Relaxed structures: AlN

Superlattices of AlN and GaN were built with (001) interfaces. Each has n planes of Al and then n of Ga, and n was varied. Each stands free: its atoms and lattice relaxed, so the two kinds of layer share one in-plane lattice. The two pure crystals are given unstrained, in the same structure.

AlGaN2 (P-4m2), 1 + 1 superlattice, relaxed in r2SCAN (VASP):
{"group": "P-4m2", "cell": {"a": 3.141, "c": 4.425}, "sites": [["Al", "1c", 0.5, 0.5, 0.5], ["Ga", "1a", 0, 0, 0], ["N", "2g", 0, 0.5, 0.7383]]}

AlGaN2 (P-4m2), 2 + 2 superlattice, relaxed in r2SCAN (VASP):
{"group": "P-4m2", "cell": {"a": 3.14, "c": 8.854}, "sites": [["Al", "2g", 0, 0.5, 0.6208], ["Ga", "2g", 0, 0.5, 0.1293], ["N", "1a", 0, 0, 0], ["N", "1d", 0, 0, 0.5], ["N", "2f", 0.5, 0.5, 0.2599]]}

AlGaN2 (P-4m2), 3 + 3 superlattice, relaxed in r2SCAN (VASP):
{"group": "P-4m2", "cell": {"a": 3.14, "c": 13.287}, "sites": [["Al", "1d", 0, 0, 0.5], ["Al", "2f", 0.5, 0.5, 0.3389], ["Ga", "1b", 0.5, 0.5, 0], ["Ga", "2e", 0, 0, 0.1724], ["N", "2g", 0, 0.5, 0.0861], ["N", "2g", 0, 0.5, 0.4194], ["N", "2g", 0, 0.5, 0.7406]]}

AlGaN2 (P-4m2), 4 + 4 superlattice, relaxed in r2SCAN (VASP):
{"group": "P-4m2", "cell": {"a": 3.139, "c": 17.72}, "sites": [["Al", "2g", 0, 0.5, 0.4395], ["Al", "2g", 0, 0.5, 0.6814], ["Ga", "2g", 0, 0.5, 0.1937], ["Ga", "2g", 0, 0.5, 0.9355], ["N", "1b", 0.5, 0.5, 0], ["N", "1c", 0.5, 0.5, 0.5], ["N", "2e", 0, 0, 0.1291], ["N", "2e", 0, 0, 0.379], ["N", "2f", 0.5, 0.5, 0.259]]}

AlGaN2 (P-4m2), 4 + 4 superlattice, relaxed in PBEsol (VASP):
{"group": "P-4m2", "cell": {"a": 3.14, "c": 17.714}, "sites": [["Al", "2g", 0, 0.5, 0.4392], ["Al", "2g", 0, 0.5, 0.6821], ["Ga", "2g", 0, 0.5, 0.193], ["Ga", "2g", 0, 0.5, 0.9357], ["N", "1b", 0.5, 0.5, 0], ["N", "1c", 0.5, 0.5, 0.5], ["N", "2e", 0, 0, 0.1286], ["N", "2e", 0, 0, 0.3785], ["N", "2f", 0.5, 0.5, 0.2579]]}
